Relaxed structures: I4/mcm TiSb2(110) on P4/mbm Mo3B2(100)

2 cells of TiSb2(110) on 3 of Mo3B2(100), with [001] along [010]; the film is strained by +3.9% and −0.2% in the plane and −1.0% along its normal. The learned potential PET-MAD placed the film on the substrate, for up to three pairs of terminations. DFT then relaxed up to 6 Å on each side of the interface, with the rest of the substrate held and the rest of the film rigid, and the same atoms of each slab alone.

The interface (24 B, 36 Mo, 24 Sb and 12 Ti atoms), relaxed in r2SCAN+rVV10:
96
Lattice="0 6.0104 0 -9.4263 0 0 0 0 38.4" pbc="T T F"
B -9.424 2.411 6.801
B -6.282 2.411 6.801
B -3.14 2.411 6.801
Mo -7.857 3.976 7.108
Mo -4.715 3.976 7.108
Mo -1.573 3.976 7.108
Mo -7.855 1.036 7.801
Mo -4.713 1.036 7.801
Mo -1.571 1.036 7.801
B -9.425 5.343 8.215
B -6.283 5.343 8.215
B -3.141 5.343 8.215
Mo -6.286 3.031 8.954
Mo -3.144 3.031 8.954
Mo -0.002 3.031 8.954
B -6.284 0.703 9.516
B -3.142 0.703 9.516
B 0 0.703 9.516
Mo -7.854 5.011 9.989
Mo -4.712 5.011 9.989
Mo -1.569 5.011 9.989
Mo -7.855 1.947 10.897
Mo -4.713 1.947 10.897
Mo -1.571 1.947 10.897
B -6.284 3.688 11.245
B -3.142 3.688 11.245
B 0 3.688 11.245
Mo -6.284 0 11.92
Mo -3.142 0 11.92
Mo 0 0 11.92
B -6.281 2.33 12.598
B -3.142 2.327 12.61
B -0.003 2.33 12.598
Mo -7.855 4.04 12.957
Mo -4.706 4.033 12.958
Mo -1.578 4.033 12.958
Mo -7.855 1.044 13.88
Mo -4.71 1.04 13.895
Mo -1.574 1.04 13.895
B -6.277 5.338 14.228
B -3.142 5.33 14.24
B -0.007 5.338 14.228
Mo -9.425 2.999 14.922
Mo -6.286 2.999 14.922
Mo -3.142 2.988 14.957
B -6.273 0.69 15.628
B -3.142 0.674 15.641
B -0.011 0.69 15.628
Mo -7.855 4.991 15.915
Mo -4.711 4.967 15.937
Mo -1.573 4.967 15.937
Mo -7.855 1.967 16.831
Mo -1.559 1.95 16.893
Mo -4.724 1.95 16.893
B -6.268 3.702 17.117
B -0.015 3.702 17.117
B -3.142 3.73 17.192
Mo -3.142 5.872 17.987
Mo -9.364 5.965 17.959
Mo -6.346 5.966 17.959
Ti -4.88 4.09 18.892
Ti -1.403 4.089 18.892
Sb -7.854 3.979 19.082
Sb -3.143 2.146 19.303
Sb -7.855 1.255 19.946
Ti -5.211 0.731 20.247
Ti -1.073 0.732 20.244
Sb -3.141 5.073 20.913
Sb -9.308 5.292 22.431
Sb -6.401 5.286 22.431
Sb -4.622 2.39 22.456
Sb -1.658 2.386 22.455
Sb -7.854 2.197 23.893
Sb -3.14 5.331 23.959
Ti -5.497 0.795 24.751
Ti -0.785 0.796 24.757
Ti -5.498 3.801 24.757
Ti -0.783 3.8 24.751
Sb -3.141 2.296 25.669
Sb -7.854 5.301 25.669
Sb -9.292 2.306 27.09
Sb -6.416 2.288 27.091
Sb -4.579 5.311 27.09
Sb -1.702 5.293 27.091
Sb -3.14 2.296 28.555
Sb -7.853 5.301 28.555
Ti -5.499 0.792 29.396
Ti -0.782 0.792 29.387
Ti -5.495 3.798 29.387
Ti -0.786 3.797 29.396
Sb -7.85 2.304 30.463
Sb -3.137 5.31 30.463
Sb -4.662 2.3 31.732
Sb -1.629 2.282 31.736
Sb -9.375 5.305 31.732
Sb -6.342 5.287 31.736

The strained slab of I4/mcm TiSb2(110) alone (24 Sb and 12 Ti atoms), relaxed in r2SCAN+rVV10:
36
Lattice="0 6.0104 0 -9.4263 0 0 0 0 25.6" pbc="T T F"
Sb -3.139 2.192 6.372
Sb -7.853 5.199 6.372
Ti -5.497 0.696 7.507
Ti -0.779 0.695 7.501
Ti -5.492 3.7 7.501
Ti -0.783 3.701 7.506
Sb -7.851 2.201 8.13
Sb -3.138 5.206 8.13
Sb -4.561 2.203 9.746
Sb -1.714 2.196 9.746
Sb -9.274 5.208 9.746
Sb -6.427 5.201 9.746
Sb -7.849 2.198 11.143
Sb -3.136 5.203 11.143
Ti -5.492 0.698 12.055
Ti -0.78 0.698 12.061
Ti -5.494 3.703 12.061
Ti -0.779 3.703 12.055
Sb -3.136 2.199 12.973
Sb -7.849 5.204 12.973
Sb -9.287 2.209 14.394
Sb -6.411 2.191 14.395
Sb -4.574 5.214 14.394
Sb -1.698 5.196 14.395
Sb -3.136 2.198 15.859
Sb -7.849 5.204 15.859
Ti -5.495 0.694 16.7
Ti -0.778 0.695 16.691
Ti -5.491 3.7 16.691
Ti -0.782 3.699 16.7
Sb -7.846 2.207 17.767
Sb -3.133 5.212 17.767
Sb -4.658 2.203 19.036
Sb -1.624 2.185 19.04
Sb -9.371 5.208 19.036
Sb -6.338 5.19 19.04

The interface (24 B, 36 Mo, 24 Sb and 12 Ti atoms), relaxed in r2SCAN+rVV10:
96
Lattice="0 6.0104 0 -9.4263 0 0 0 0 38.4" pbc="T T F"
Mo -7.855 0.924 6.904
Mo -4.713 0.924 6.904
Mo -1.57 0.924 6.904
B -6.284 5.398 7.251
B -3.142 5.398 7.251
B 0 5.398 7.251
Mo -9.424 3.009 7.66
Mo -6.281 3.009 7.66
Mo -3.139 3.009 7.66
B -6.284 0.691 8.481
B -3.142 0.691 8.481
B 0.001 0.691 8.481
Mo -7.855 4.936 8.836
Mo -4.713 4.936 8.836
Mo -1.571 4.936 8.836
Mo -7.856 1.992 9.659
Mo -4.714 1.992 9.659
Mo -1.572 1.992 9.659
B -6.285 3.67 10.066
B -3.143 3.67 10.066
B -0.001 3.67 10.066
Mo -6.284 6.007 10.774
Mo -3.142 6.007 10.774
Mo 0 6.007 10.774
B -6.284 2.329 11.401
B -3.142 2.329 11.401
B 0 2.329 11.401
Mo -7.855 4.043 11.785
Mo -4.713 4.043 11.785
Mo -1.571 4.043 11.785
Mo -7.861 1.05 12.679
Mo -4.708 1.05 12.679
Mo -1.571 1.047 12.671
B -6.284 5.336 13.085
B -3.134 5.328 13.096
B -0.009 5.328 13.096
Mo -6.284 3.005 13.73
Mo -3.13 3.007 13.746
Mo -0.012 3.007 13.746
B -6.284 0.658 14.423
B -3.136 0.668 14.431
B -0.007 0.668 14.431
Mo -7.86 4.999 14.793
Mo -4.709 4.999 14.793
Mo -1.571 5.017 14.854
Mo -7.856 1.903 15.628
Mo -4.713 1.903 15.628
Mo -1.571 1.95 15.638
B -6.284 3.699 15.981
B -3.105 3.689 16.041
B -0.038 3.689 16.041
Mo -6.284 0.099 16.848
Mo -9.404 0.063 16.894
Mo -3.165 0.063 16.894
B -6.284 2.359 17.222
B -9.418 2.348 17.31
B -3.15 2.348 17.31
Mo -7.872 4.005 17.547
Mo -4.697 4.005 17.548
Mo -1.571 3.897 17.731
Sb -1.572 0.391 19.071
Ti -8.856 2.066 19.554
Ti -3.713 2.065 19.554
Sb -6.285 3.298 19.562
Ti -8.679 5.082 19.899
Ti -3.892 5.082 19.9
Sb -6.286 0.48 20.465
Sb -1.572 3.549 20.66
Sb -3.011 0.781 22.171
Sb -0.132 0.779 22.171
Sb -7.755 3.728 22.296
Sb -4.814 3.722 22.296
Sb -6.285 0.737 23.507
Sb -1.571 3.743 23.694
Ti -8.641 2.251 24.516
Ti -3.929 2.252 24.522
Ti -8.642 5.257 24.522
Ti -3.927 5.256 24.516
Sb -1.572 0.747 25.434
Sb -6.285 3.752 25.434
Sb -4.847 0.739 26.856
Sb -7.723 0.757 26.855
Sb -0.134 3.744 26.856
Sb -3.01 3.762 26.855
Sb -1.571 0.746 28.32
Sb -6.284 3.752 28.32
Ti -8.643 2.248 29.162
Ti -3.926 2.248 29.152
Ti -8.64 5.254 29.152
Ti -3.93 5.253 29.162
Sb -6.281 0.755 30.228
Sb -1.568 3.76 30.228
Sb -0.06 0.733 31.501
Sb -3.093 0.751 31.497
Sb -4.773 3.738 31.501
Sb -7.806 3.756 31.497

The interface (24 B, 36 Mo, 24 Sb and 12 Ti atoms), relaxed in r2SCAN+rVV10:
96
Lattice="0 6.0104 0 -9.4263 0 0 0 0 38.4" pbc="T T F"
Mo -6.288 0.13 6.804
Mo -3.146 0.13 6.804
Mo -0.004 0.13 6.804
B -6.288 2.267 7.498
B -3.146 2.267 7.498
B -0.004 2.267 7.498
Mo -7.853 4.006 7.825
Mo -4.711 4.006 7.825
Mo -1.569 4.006 7.825
Mo -7.856 0.981 8.654
Mo -4.714 0.981 8.654
Mo -1.572 0.981 8.654
B -6.286 5.27 8.998
B -3.144 5.27 8.998
B -0.001 5.27 8.998
Mo -6.287 2.999 9.726
Mo -3.144 2.999 9.726
Mo -0.002 2.999 9.726
B -6.284 0.673 10.42
B -3.142 0.673 10.42
B 0 0.673 10.42
Mo -7.856 4.98 10.76
Mo -4.714 4.98 10.76
Mo -1.571 4.98 10.76
Mo -7.855 1.969 11.688
Mo -4.713 1.969 11.688
Mo -1.571 1.969 11.688
B -6.284 3.682 12.045
B -3.142 3.682 12.045
B 0 3.682 12.045
Mo -6.284 0 12.721
Mo -3.142 0 12.721
Mo 0 0 12.721
B -6.284 2.324 13.392
B -3.134 2.328 13.402
B -0.009 2.328 13.402
Mo -7.864 4.034 13.762
Mo -4.704 4.035 13.762
Mo -1.571 4.053 13.763
Mo -7.866 1.018 14.673
Mo -4.701 1.019 14.674
Mo -1.571 1.029 14.714
B -6.284 5.333 15.036
B -9.423 5.334 15.079
B -3.145 5.334 15.08
Mo -6.284 3 15.655
Mo -3.134 3.002 15.741
Mo -0.009 3.002 15.738
B -6.283 0.652 16.328
B -3.136 0.669 16.449
B -0.006 0.669 16.447
Mo -7.827 4.988 16.791
Mo -4.74 4.989 16.792
Mo -1.571 4.978 16.791
Mo -7.823 1.931 17.582
Mo -4.743 1.933 17.585
Mo -1.57 1.884 17.67
B -6.285 3.578 17.893
B -9.327 3.663 17.931
B -3.239 3.665 17.935
Ti -9.296 0.002 18.857
Ti -3.267 0 18.862
Sb -6.283 0.064 19.038
Sb -1.565 4.057 19.579
Ti -8.631 2.79 20.034
Ti -3.916 2.784 20.04
Sb -1.562 1.24 20.727
Sb -6.272 3.834 20.982
Sb -7.736 1.21 22.341
Sb -4.813 1.203 22.34
Sb -3.042 4.302 22.432
Sb -0.077 4.298 22.43
Sb -6.274 4.255 23.819
Sb -1.56 1.278 23.854
Ti -8.631 2.761 24.703
Ti -3.917 2.76 24.696
Ti -8.63 5.765 24.696
Ti -3.918 5.766 24.703
Sb -6.274 1.256 25.614
Sb -1.561 4.261 25.614
Sb -0.123 1.248 27.036
Sb -2.999 1.266 27.035
Sb -7.712 4.271 27.035
Sb -4.836 4.253 27.036
Sb -6.273 1.256 28.501
Sb -1.56 4.261 28.501
Ti -8.629 2.757 29.332
Ti -3.919 2.757 29.342
Ti -8.633 5.762 29.342
Ti -3.916 5.763 29.332
Sb -1.557 1.264 30.408
Sb -6.27 4.269 30.408
Sb -4.762 1.242 31.681
Sb -7.795 1.26 31.677
Sb -0.049 4.247 31.681
Sb -3.082 4.265 31.677
